Relaxed structures from a DFT study of Ga on Al's site at the intrinsic stacking fault on (111) in AlSb (F-43m)

They can include metastable forms, forms that only their symmetry keeps from distorting, and reference structures, such as a clean host or a free molecule. Many lattices were held, and may come from another functional. Learned potentials proposed many of the starting structures, and made any amorphous part.

A periodic cell with the fault and a point defect at one site (95 Al, 1 Ga and 96 Sb atoms), relaxed in r2SCAN:
192
Lattice="13.1117 -7.5701 0 0 15.1401 0 0 0 28.5801" pbc="T T T"
Sb 6.555 -3.786 2.659
Sb 10.925 -3.786 2.658
Sb -0.001 -0.001 2.658
Sb 4.37 -0.001 2.659
Sb 8.74 -0.001 2.659
Sb 2.184 3.784 2.659
Sb 6.555 3.784 2.659
Sb 10.925 3.784 2.659
Sb -0.001 7.569 2.659
Sb 4.37 7.57 2.659
Sb 8.74 7.569 2.659
Sb 2.184 11.354 2.658
Al 2.184 -1.262 3.55
Al -0.001 2.523 3.55
Al 10.926 6.308 3.55
Al 8.74 -5.047 3.55
Al 6.555 -1.262 3.55
Al 10.926 -1.262 3.55
Al 4.37 2.523 3.55
Al 8.74 2.523 3.55
Al 2.184 6.308 3.55
Al 6.555 6.308 3.55
Al -0.001 10.093 3.55
Al 4.37 10.093 3.55
Sb 8.741 -5.047 6.227
Sb 2.185 -1.262 6.226
Sb 6.556 -1.262 6.227
Sb 10.927 -1.262 6.227
Sb 0 2.523 6.226
Sb 4.371 2.523 6.227
Sb 8.741 2.523 6.227
Sb 2.185 6.308 6.227
Sb 6.556 6.308 6.227
Sb 10.926 6.308 6.226
Sb 0 10.094 6.227
Sb 4.371 10.094 6.227
Al 10.927 -6.309 7.118
Al 4.371 -2.523 7.119
Al 8.741 -2.523 7.118
Al 2.185 1.262 7.117
Al 6.556 1.261 7.119
Al 10.927 1.261 7.118
Al 0.001 5.046 7.119
Al 4.37 5.047 7.119
Al 8.741 5.047 7.118
Al 2.185 8.832 7.118
Al 6.556 8.832 7.118
Al 0 12.617 7.118
Sb 10.929 -6.308 9.794
Sb 4.371 -2.521 9.795
Sb 8.742 -2.523 9.793
Sb 2.187 1.263 9.793
Sb 6.556 1.262 9.795
Sb 10.928 1.262 9.794
Sb 0.002 5.046 9.795
Sb 4.371 5.047 9.794
Sb 8.742 5.047 9.793
Sb 2.186 8.832 9.793
Sb 6.557 8.832 9.794
Sb 0.001 12.619 9.794
Al 6.557 -3.784 10.691
Al 10.928 -3.785 10.691
Al 0.004 0.002 10.694
Al 4.369 0.002 10.695
Al 8.742 0 10.691
Al 2.187 3.783 10.695
Al 6.557 3.786 10.691
Al 10.928 3.786 10.691
Al 0.002 7.57 10.691
Al 4.372 7.57 10.691
Al 8.743 7.571 10.691
Al 2.186 11.356 10.691
Sb 6.555 -3.782 13.378
Sb 10.926 -3.784 13.378
Sb 0.013 0.007 13.382
Sb 4.363 0.005 13.383
Sb 8.738 0.001 13.378
Sb 2.187 3.776 13.383
Sb 6.559 3.787 13.378
Sb 10.93 3.788 13.378
Sb 0.001 7.568 13.379
Sb 4.371 7.568 13.379
Sb 8.747 7.572 13.378
Sb 2.186 11.354 13.378
Al 10.934 -6.306 14.279
Al 4.367 -2.52 14.28
Al 8.741 -2.523 14.279
Ga 2.188 1.263 14.282
Al 6.552 1.264 14.28
Al 10.927 1.262 14.278
Al 0.002 5.042 14.28
Al 4.371 5.043 14.28
Al 8.744 5.048 14.28
Al 2.186 8.831 14.279
Al 6.557 8.832 14.278
Al 0.005 12.621 14.28
Sb 10.928 -6.307 16.966
Sb 4.372 -2.524 16.967
Sb 8.742 -2.523 16.966
Sb 2.187 1.263 16.958
Sb 6.557 1.263 16.966
Sb 10.926 1.262 16.965
Sb 0 5.048 16.967
Sb 4.373 5.047 16.966
Sb 8.743 5.048 16.966
Sb 2.186 8.832 16.966
Sb 6.557 8.831 16.965
Sb 0.002 12.617 16.967
Al 6.557 -3.786 17.86
Al 10.928 -3.784 17.861
Al 0.003 0.002 17.855
Al 4.372 0 17.857
Al 8.742 0 17.86
Al 2.187 3.786 17.857
Al 6.558 3.786 17.862
Al 10.928 3.786 17.86
Al 0 7.571 17.86
Al 4.372 7.571 17.86
Al 8.743 7.571 17.86
Al 2.186 11.355 17.862
Sb 6.555 -3.786 20.536
Sb 10.926 -3.785 20.536
Sb 0.001 0.001 20.532
Sb 4.369 0.001 20.533
Sb 8.741 0 20.536
Sb 2.185 3.784 20.533
Sb 6.556 3.785 20.537
Sb 10.926 3.785 20.535
Sb -0.001 7.57 20.536
Sb 4.37 7.57 20.536
Sb 8.741 7.57 20.535
Sb 2.185 11.355 20.537
Al 8.741 -5.047 21.427
Al 2.185 -1.261 21.426
Al 6.555 -1.262 21.426
Al 10.926 -1.262 21.428
Al 0 2.523 21.426
Al 4.37 2.523 21.427
Al 8.741 2.523 21.428
Al 2.185 6.308 21.426
Al 6.556 6.309 21.428
Al 10.928 6.309 21.425
Al 0 10.093 21.428
Al 4.37 10.093 21.428
Sb 2.184 -1.262 24.103
Sb 6.554 -1.262 24.103
Sb 10.925 -1.262 24.104
Sb -0.001 2.523 24.103
Sb 4.369 2.523 24.104
Sb 8.74 2.523 24.104
Sb 2.184 6.307 24.103
Sb 6.555 6.308 24.104
Sb 10.926 6.308 24.102
Sb -0.001 10.093 24.104
Sb 4.369 10.093 24.104
Sb 8.74 10.093 24.103
Al 10.926 -6.309 24.994
Al 4.369 -2.524 24.995
Al 8.74 -2.524 24.994
Al 2.184 1.261 24.995
Al 6.555 1.261 24.995
Al 10.925 1.261 24.996
Al -0.001 5.046 24.995
Al 4.369 5.046 24.995
Al 8.741 5.046 24.995
Al 2.184 8.831 24.995
Al 6.555 8.831 24.995
Al -0.001 12.616 24.995
Sb 8.739 -2.524 27.671
Sb 2.184 1.261 27.671
Sb 6.554 1.261 27.671
Sb 10.925 1.261 27.672
Sb -0.001 5.046 27.671
Sb 4.369 5.046 27.671
Sb 8.74 5.046 27.671
Sb 13.11 5.046 27.671
Sb 2.184 8.831 27.671
Sb 6.554 8.831 27.671
Sb 10.925 8.831 27.671
Sb 4.369 12.616 27.671
Al 6.554 -3.786 28.563
Al 10.925 -3.786 28.562
Al 4.369 -0.001 28.563
Al 8.74 -0.001 28.563
Al 2.184 3.784 28.563
Al 6.555 3.784 28.562
Al 10.925 3.784 28.563
Al -0.001 7.569 28.563
Al 4.369 7.569 28.563
Al 8.74 7.569 28.562
Al 13.11 7.569 28.562
Al 2.184 11.354 28.562

A periodic cell with the fault and a point defect at one site (95 Al, 1 Ga and 96 Sb atoms), relaxed in r2SCAN:
192
Lattice="13.1117 -7.5701 0 0 15.1401 0 0 0 28.5801" pbc="T T T"
Sb 6.557 -3.786 2.66
Sb 10.927 -3.785 2.659
Sb 0 0 2.658
Sb 4.371 0 2.659
Sb 8.741 0 2.659
Sb 2.186 3.785 2.659
Sb 6.555 3.784 2.66
Sb 10.926 3.785 2.659
Sb 0 7.571 2.66
Sb 4.371 7.57 2.659
Sb 8.741 7.57 2.659
Sb 2.185 11.355 2.659
Al 2.185 -1.262 3.55
Al 0 2.523 3.55
Al 10.927 6.308 3.55
Al 8.742 -5.047 3.552
Al 6.556 -1.262 3.55
Al 10.927 -1.262 3.55
Al 4.37 2.523 3.553
Al 8.741 2.523 3.55
Al 2.186 6.309 3.55
Al 6.556 6.308 3.55
Al 0 10.095 3.552
Al 4.371 10.093 3.55
Sb 8.743 -5.048 6.23
Sb 2.185 -1.262 6.226
Sb 6.556 -1.262 6.227
Sb 10.926 -1.262 6.227
Sb 0 2.523 6.226
Sb 4.368 2.522 6.23
Sb 8.74 2.523 6.227
Sb 2.185 6.309 6.227
Sb 6.555 6.308 6.227
Sb 10.926 6.308 6.226
Sb 0 10.095 6.23
Sb 4.371 10.093 6.226
Al 10.93 -6.311 7.121
Al 4.37 -2.524 7.117
Al 8.741 -2.524 7.118
Al 2.181 1.259 7.121
Al 6.555 1.261 7.118
Al 10.926 1.262 7.118
Al 0 5.046 7.118
Al 4.37 5.046 7.118
Al 8.741 5.046 7.117
Al 2.185 8.832 7.118
Al 6.556 8.831 7.118
Al 0 12.621 7.121
Sb 10.935 -6.315 9.797
Sb 4.371 -2.524 9.793
Sb 8.743 -2.526 9.794
Sb 2.177 1.257 9.797
Sb 6.553 1.261 9.794
Sb 10.926 1.264 9.794
Sb -0.001 5.047 9.793
Sb 4.368 5.044 9.794
Sb 8.74 5.046 9.793
Sb 2.184 8.834 9.794
Sb 6.558 8.83 9.794
Sb -0.001 12.626 9.797
Al 6.556 -3.786 10.691
Al 10.93 -3.789 10.692
Ga 0.001 -0.001 10.692
Al 4.366 -0.002 10.692
Al 8.741 -0.001 10.691
Al 2.181 3.782 10.692
Al 6.555 3.784 10.691
Al 10.927 3.789 10.692
Al 0 7.571 10.691
Al 4.37 7.57 10.691
Al 8.745 7.568 10.692
Al 2.184 11.36 10.692
Sb 6.555 -3.786 13.379
Sb 10.927 -3.785 13.379
Sb 0 0 13.369
Sb 4.371 -0.001 13.379
Sb 8.74 -0.001 13.378
Sb 2.185 3.786 13.379
Sb 6.556 3.785 13.379
Sb 10.925 3.784 13.379
Sb -0.001 7.57 13.379
Sb 4.37 7.57 13.379
Sb 8.74 7.569 13.379
Sb 2.186 11.355 13.379
Al 10.927 -6.31 14.274
Al 4.37 -2.524 14.28
Al 8.741 -2.524 14.279
Al 2.184 1.261 14.275
Al 6.555 1.261 14.279
Al 10.926 1.261 14.279
Al -0.001 5.047 14.28
Al 4.37 5.047 14.279
Al 8.74 5.046 14.28
Al 2.184 8.831 14.279
Al 6.555 8.831 14.279
Al -0.001 12.618 14.274
Sb 10.928 -6.309 16.963
Sb 4.372 -2.523 16.967
Sb 8.742 -2.523 16.966
Sb 2.185 1.261 16.963
Sb 6.556 1.262 16.966
Sb 10.927 1.262 16.966
Sb 0.001 5.047 16.967
Sb 4.371 5.047 16.966
Sb 8.742 5.047 16.967
Sb 2.186 8.832 16.966
Sb 6.557 8.832 16.966
Sb 0.001 12.618 16.963
Al 6.557 -3.785 17.861
Al 10.927 -3.786 17.86
Al 0.001 0 17.86
Al 4.371 0.001 17.86
Al 8.742 0 17.861
Al 2.186 3.784 17.86
Al 6.556 3.785 17.861
Al 10.928 3.786 17.86
Al 0.001 7.571 17.861
Al 4.371 7.57 17.861
Al 8.743 7.571 17.86
Al 2.185 11.356 17.86
Sb 6.557 -3.785 20.536
Sb 10.927 -3.785 20.535
Sb 0.001 0 20.535
Sb 4.371 0 20.536
Sb 8.742 0 20.536
Sb 2.186 3.785 20.536
Sb 6.557 3.785 20.536
Sb 10.928 3.785 20.535
Sb 0.001 7.57 20.536
Sb 4.371 7.57 20.536
Sb 8.742 7.57 20.535
Sb 2.186 11.355 20.535
Al 8.742 -5.047 21.428
Al 2.186 -1.262 21.427
Al 6.557 -1.261 21.427
Al 10.927 -1.262 21.427
Al 0.001 2.523 21.427
Al 4.372 2.523 21.428
Al 8.742 2.524 21.427
Al 2.186 6.308 21.427
Al 6.557 6.309 21.427
Al 10.927 6.308 21.427
Al 0.001 10.094 21.428
Al 4.371 10.094 21.427
Sb 8.742 -5.047 24.104
Sb 2.186 -1.262 24.104
Sb 6.557 -1.262 24.104
Sb 10.928 -1.262 24.104
Sb 0.001 2.523 24.104
Sb 4.372 2.523 24.104
Sb 8.742 2.523 24.104
Sb 2.186 6.308 24.104
Sb 6.557 6.309 24.104
Sb 10.927 6.308 24.104
Sb 0.001 10.093 24.104
Sb 4.371 10.094 24.104
Al 10.928 -6.308 24.995
Al 4.372 -2.523 24.996
Al 8.742 -2.523 24.995
Al 2.186 1.262 24.995
Al 6.557 1.262 24.995
Al 10.928 1.262 24.995
Al 0.001 5.047 24.996
Al 4.372 5.047 24.995
Al 8.742 5.047 24.996
Al 2.186 8.832 24.995
Al 6.557 8.832 24.995
Al 0.001 12.617 24.995
Sb 10.927 -6.308 27.671
Sb 4.371 -2.523 27.672
Sb 8.742 -2.523 27.671
Sb 2.186 1.262 27.671
Sb 6.557 1.262 27.672
Sb 10.927 1.262 27.671
Sb 0.001 5.047 27.672
Sb 4.371 5.047 27.671
Sb 8.742 5.047 27.672
Sb 2.186 8.832 27.671
Sb 6.557 8.832 27.671
Sb 0.001 12.617 27.671
Al 6.557 -3.785 28.564
Al 10.927 -3.785 28.563
Al 0.001 0 28.562
Al 4.371 0 28.563
Al 8.742 0 28.563
Al 2.186 3.785 28.563
Al 6.556 3.785 28.564
Al 10.927 3.785 28.563
Al 0.001 7.571 28.564
Al 4.371 7.57 28.563
Al 8.742 7.57 28.563
Al 2.186 11.355 28.563

A periodic cell with the fault and a point defect at one site (95 Al, 1 Ga and 96 Sb atoms), relaxed in r2SCAN:
192
Lattice="13.1117 -7.5701 0 0 15.1401 0 0 0 28.5801" pbc="T T T"
Sb 6.557 -3.785 2.658
Sb 10.928 -3.785 2.658
Sb 0.001 0 2.659
Sb 4.372 0 2.658
Sb 8.742 0 2.659
Sb 2.186 3.785 2.658
Sb 6.557 3.785 2.658
Sb 10.927 3.785 2.658
Sb 0.001 7.57 2.658
Sb 4.372 7.57 2.659
Sb 8.742 7.57 2.658
Sb 2.186 11.355 2.658
Al 8.742 -5.047 3.55
Al 2.186 -1.262 3.55
Al 6.557 -1.262 3.55
Al 10.928 -1.262 3.55
Al 0.001 2.523 3.55
Al 4.372 2.523 3.55
Al 8.742 2.523 3.55
Al 2.186 6.308 3.55
Al 6.557 6.308 3.55
Al 10.928 6.308 3.55
Al 0.001 10.093 3.55
Al 4.372 10.093 3.55
Sb 8.742 -5.047 6.226
Sb 2.186 -1.262 6.226
Sb 6.556 -1.262 6.227
Sb 10.927 -1.262 6.226
Sb 0.001 2.523 6.226
Sb 4.371 2.523 6.226
Sb 8.742 2.523 6.227
Sb 2.186 6.308 6.227
Sb 6.556 6.308 6.226
Sb 10.927 6.308 6.226
Sb 0.001 10.093 6.226
Sb 4.371 10.093 6.226
Al 10.927 -6.308 7.118
Al 4.371 -2.523 7.118
Al 8.742 -2.524 7.118
Al 2.186 1.262 7.118
Al 6.557 1.261 7.118
Al 10.927 1.262 7.118
Al 0.001 5.046 7.118
Al 4.371 5.046 7.118
Al 8.742 5.047 7.118
Al 2.186 8.832 7.118
Al 6.557 8.831 7.118
Al 0.001 12.617 7.118
Sb 10.926 -6.309 9.793
Sb 4.37 -2.523 9.794
Sb 8.741 -2.524 9.793
Sb 2.185 1.261 9.793
Sb 6.556 1.261 9.794
Sb 10.927 1.262 9.794
Sb 0 5.046 9.794
Sb 4.37 5.046 9.794
Sb 8.741 5.046 9.794
Sb 2.186 8.832 9.794
Sb 6.556 8.831 9.794
Sb 0 12.616 9.793
Al 6.556 -3.785 10.691
Al 10.927 -3.785 10.692
Al 0 0 10.691
Al 4.37 0 10.692
Al 8.741 0 10.692
Al 2.185 3.785 10.692
Al 6.556 3.785 10.691
Al 10.927 3.785 10.692
Al 0 7.57 10.691
Al 4.371 7.57 10.692
Al 8.742 7.57 10.692
Al 2.185 11.355 10.692
Sb 6.556 -3.786 13.378
Sb 10.926 -3.786 13.38
Sb -0.001 0 13.379
Sb 4.369 0 13.38
Sb 8.741 0 13.379
Sb 2.184 3.783 13.38
Sb 6.555 3.784 13.379
Sb 10.927 3.785 13.38
Sb 0 7.57 13.379
Sb 4.37 7.57 13.379
Sb 8.742 7.57 13.38
Sb 2.184 11.355 13.38
Al 10.928 -6.31 14.283
Al 4.37 -2.524 14.279
Al 8.741 -2.524 14.28
Al 2.182 1.26 14.282
Al 6.554 1.261 14.28
Al 10.926 1.262 14.28
Al -0.001 5.046 14.279
Al 4.37 5.046 14.279
Al 8.74 5.046 14.279
Al 2.185 8.832 14.28
Al 6.556 8.831 14.279
Al -0.001 12.619 14.282
Sb 10.936 -6.314 16.971
Sb 4.371 -2.524 16.966
Sb 8.743 -2.526 16.966
Sb 2.175 1.255 16.97
Sb 6.552 1.261 16.967
Sb 10.927 1.265 16.967
Sb 0 5.048 16.966
Sb 4.368 5.043 16.966
Sb 8.74 5.046 16.966
Sb 2.185 8.835 16.966
Sb 6.559 8.83 16.966
Sb 0 12.629 16.97
Al 6.557 -3.786 17.861
Al 10.93 -3.788 17.861
Ga -0.001 0.001 17.865
Al 4.365 -0.002 17.862
Al 8.741 0 17.86
Al 2.181 3.781 17.862
Al 6.555 3.784 17.861
Al 10.928 3.79 17.862
Al 0 7.572 17.861
Al 4.371 7.57 17.86
Al 8.746 7.568 17.862
Al 2.184 11.36 17.862
Sb 6.556 -3.786 20.536
Sb 10.926 -3.785 20.536
Sb -0.001 0 20.528
Sb 4.371 -0.001 20.537
Sb 8.741 -0.001 20.535
Sb 2.186 3.786 20.536
Sb 6.556 3.784 20.536
Sb 10.926 3.784 20.536
Sb 0 7.571 20.536
Sb 4.371 7.57 20.535
Sb 8.741 7.57 20.536
Sb 2.186 11.355 20.536
Al 8.742 -5.047 21.428
Al 2.184 -1.261 21.423
Al 6.556 -1.262 21.427
Al 10.927 -1.261 21.427
Al 0 2.523 21.423
Al 4.37 2.523 21.428
Al 8.741 2.522 21.428
Al 2.186 6.309 21.427
Al 6.556 6.308 21.427
Al 10.927 6.308 21.423
Al 0 10.094 21.428
Al 4.371 10.093 21.427
Sb 8.742 -5.047 24.104
Sb 2.185 -1.261 24.101
Sb 6.556 -1.262 24.103
Sb 10.927 -1.262 24.103
Sb 0.001 2.522 24.101
Sb 4.371 2.523 24.104
Sb 8.742 2.523 24.104
Sb 2.186 6.309 24.104
Sb 6.557 6.308 24.103
Sb 10.928 6.309 24.101
Sb 0.001 10.094 24.104
Sb 4.371 10.094 24.103
Al 10.927 -6.308 24.995
Al 4.37 -2.523 24.993
Al 8.742 -2.523 24.995
Al 2.186 1.262 24.995
Al 6.557 1.262 24.995
Al 10.927 1.262 24.995
Al 0.001 5.046 24.993
Al 4.372 5.047 24.995
Al 8.743 5.047 24.993
Al 2.186 8.832 24.995
Al 6.557 8.832 24.995
Al 0.001 12.617 24.995
Sb 10.928 -6.309 27.671
Sb 4.371 -2.523 27.67
Sb 8.742 -2.523 27.671
Sb 2.186 1.261 27.671
Sb 6.557 1.261 27.671
Sb 10.927 1.262 27.671
Sb 0.001 5.046 27.67
Sb 4.371 5.047 27.671
Sb 8.743 5.047 27.67
Sb 2.186 8.832 27.671
Sb 6.557 8.832 27.671
Sb 0.001 12.617 27.671
Al 6.557 -3.785 28.562
Al 10.928 -3.785 28.562
Al 0.001 0 28.563
Al 4.372 0 28.562
Al 8.742 0 28.563
Al 2.186 3.785 28.562
Al 6.557 3.785 28.562
Al 10.928 3.785 28.562
Al 0.001 7.57 28.562
Al 4.372 7.57 28.563
Al 8.742 7.57 28.562
Al 2.186 11.355 28.562

A periodic cell with the fault and a point defect at one site (95 Al, 1 Ga and 96 Sb atoms), relaxed in r2SCAN:
192
Lattice="13.1117 -7.5701 0 0 15.1401 0 0 0 28.5801" pbc="T T T"
Sb 6.556 -3.784 2.658
Sb 10.927 -3.785 2.658
Sb 0.002 0.001 2.655
Sb 4.37 0.001 2.655
Sb 8.741 0.001 2.658
Sb 2.186 3.784 2.655
Sb 6.556 3.786 2.659
Sb 10.927 3.785 2.658
Sb 0 7.571 2.658
Sb 4.371 7.57 2.658
Sb 8.742 7.571 2.658
Sb 2.186 11.356 2.659
Al 8.742 -5.046 3.55
Al 2.186 -1.261 3.549
Al 6.555 -1.26 3.548
Al 10.927 -1.261 3.55
Al 0.001 2.524 3.549
Al 4.371 2.524 3.549
Al 8.742 2.524 3.55
Al 2.186 6.308 3.548
Al 6.557 6.309 3.55
Al 10.928 6.31 3.548
Al 0.001 10.094 3.55
Al 4.371 10.094 3.55
Sb 8.742 -5.046 6.226
Sb 2.186 -1.261 6.225
Sb 6.556 -1.261 6.225
Sb 10.927 -1.261 6.226
Sb 0.001 2.524 6.225
Sb 4.371 2.524 6.226
Sb 8.742 2.524 6.226
Sb 2.186 6.308 6.225
Sb 6.557 6.309 6.226
Sb 10.928 6.309 6.225
Sb 0.001 10.094 6.226
Sb 4.371 10.094 6.226
Al 10.927 -6.308 7.117
Al 4.371 -2.523 7.117
Al 8.742 -2.522 7.117
Al 2.186 1.262 7.117
Al 6.557 1.262 7.117
Al 10.927 1.262 7.118
Al 0.001 5.047 7.117
Al 4.371 5.047 7.117
Al 8.743 5.048 7.117
Al 2.186 8.832 7.117
Al 6.557 8.832 7.118
Al 0.001 12.618 7.117
Sb 10.927 -6.308 9.793
Sb 4.371 -2.523 9.793
Sb 8.742 -2.523 9.792
Sb 2.186 1.262 9.793
Sb 6.556 1.262 9.793
Sb 10.927 1.262 9.793
Sb 0.001 5.047 9.793
Sb 4.371 5.047 9.793
Sb 8.742 5.047 9.792
Sb 2.186 8.832 9.793
Sb 6.557 8.832 9.793
Sb 0.001 12.617 9.793
Al 6.557 -3.785 10.691
Al 10.927 -3.785 10.691
Al 0.001 0 10.691
Al 4.371 0 10.691
Al 8.742 0 10.691
Al 2.186 3.785 10.691
Al 6.557 3.785 10.691
Al 10.927 3.785 10.691
Al 0.001 7.57 10.691
Al 4.371 7.57 10.691
Al 8.742 7.57 10.691
Al 2.186 11.355 10.691
Sb 6.556 -3.785 13.379
Sb 10.927 -3.785 13.378
Sb 0 0 13.379
Sb 4.371 0 13.379
Sb 8.741 -0.001 13.379
Sb 2.186 3.785 13.379
Sb 6.556 3.785 13.378
Sb 10.927 3.785 13.379
Sb 0.001 7.57 13.379
Sb 4.371 7.57 13.379
Sb 8.742 7.569 13.379
Sb 2.186 11.355 13.378
Al 10.926 -6.309 14.279
Al 4.371 -2.524 14.28
Al 8.742 -2.524 14.28
Al 2.185 1.261 14.279
Al 6.556 1.261 14.28
Al 10.927 1.261 14.279
Al 0 5.046 14.279
Al 4.371 5.046 14.28
Al 8.741 5.046 14.28
Al 2.185 8.832 14.28
Al 6.556 8.831 14.279
Al 0 12.616 14.28
Sb 10.927 -6.309 16.967
Sb 4.371 -2.524 16.967
Sb 8.742 -2.524 16.967
Sb 2.186 1.261 16.966
Sb 6.556 1.261 16.967
Sb 10.927 1.261 16.966
Sb 0.001 5.046 16.967
Sb 4.371 5.046 16.967
Sb 8.741 5.046 16.967
Sb 2.186 8.832 16.967
Sb 6.556 8.831 16.966
Sb 0 12.616 16.967
Al 6.557 -3.786 17.861
Al 10.928 -3.786 17.863
Al 0.001 0 17.861
Al 4.371 0 17.861
Al 8.742 -0.001 17.861
Al 2.186 3.785 17.861
Al 6.555 3.784 17.863
Al 10.927 3.785 17.861
Al 0.001 7.57 17.861
Al 4.371 7.57 17.861
Al 8.742 7.569 17.861
Al 2.186 11.356 17.863
Sb 6.556 -3.786 20.536
Sb 10.929 -3.787 20.539
Sb 0 -0.001 20.536
Sb 4.371 -0.001 20.536
Sb 8.741 -0.001 20.536
Sb 2.185 3.784 20.536
Sb 6.554 3.783 20.54
Sb 10.926 3.784 20.536
Sb 0 7.57 20.536
Sb 4.371 7.57 20.536
Sb 8.741 7.569 20.536
Sb 2.185 11.357 20.539
Al 8.742 -5.048 21.428
Al 2.186 -1.258 21.431
Al 6.556 -1.262 21.428
Al 10.927 -1.263 21.428
Al 0.004 2.521 21.431
Al 4.367 2.52 21.431
Al 8.741 2.522 21.428
Al 2.185 6.308 21.428
Al 6.556 6.307 21.428
Al 10.926 6.308 21.428
Al 0 10.093 21.428
Al 4.371 10.093 21.428
Sb 8.744 -5.048 24.104
Sb 2.185 -1.252 24.108
Sb 6.557 -1.263 24.104
Sb 10.929 -1.264 24.104
Sb 0.009 2.518 24.107
Sb 4.361 2.518 24.108
Sb 8.738 2.522 24.104
Sb 2.185 6.309 24.104
Sb 6.554 6.306 24.104
Sb 10.925 6.307 24.104
Sb 0 10.095 24.104
Sb 4.37 10.096 24.104
Al 10.931 -6.31 24.996
Al 4.37 -2.519 24.996
Al 8.743 -2.525 24.995
Ga 2.185 1.261 24.997
Al 6.551 1.26 24.996
Al 10.926 1.261 24.995
Al 0.004 5.043 24.996
Al 4.367 5.043 24.996
Al 8.74 5.046 24.995
Al 2.185 8.833 24.995
Al 6.556 8.831 24.995
Al 0.001 12.621 24.996
Sb 10.926 -6.309 27.671
Sb 4.371 -2.523 27.671
Sb 8.742 -2.524 27.671
Sb 2.186 1.262 27.661
Sb 6.556 1.262 27.671
Sb 10.926 1.261 27.671
Sb 0 5.047 27.671
Sb 4.371 5.047 27.671
Sb 8.741 5.047 27.671
Sb 2.185 8.832 27.671
Sb 6.556 8.832 27.671
Sb 0 12.616 27.671
Al 6.557 -3.785 28.562
Al 10.927 -3.785 28.562
Al 0.002 0.001 28.557
Al 4.37 0.001 28.558
Al 8.742 0 28.562
Al 2.186 3.784 28.558
Al 6.556 3.785 28.563
Al 10.926 3.785 28.562
Al 0 7.571 28.562
Al 4.371 7.571 28.562
Al 8.741 7.57 28.562
Al 2.186 11.356 28.563
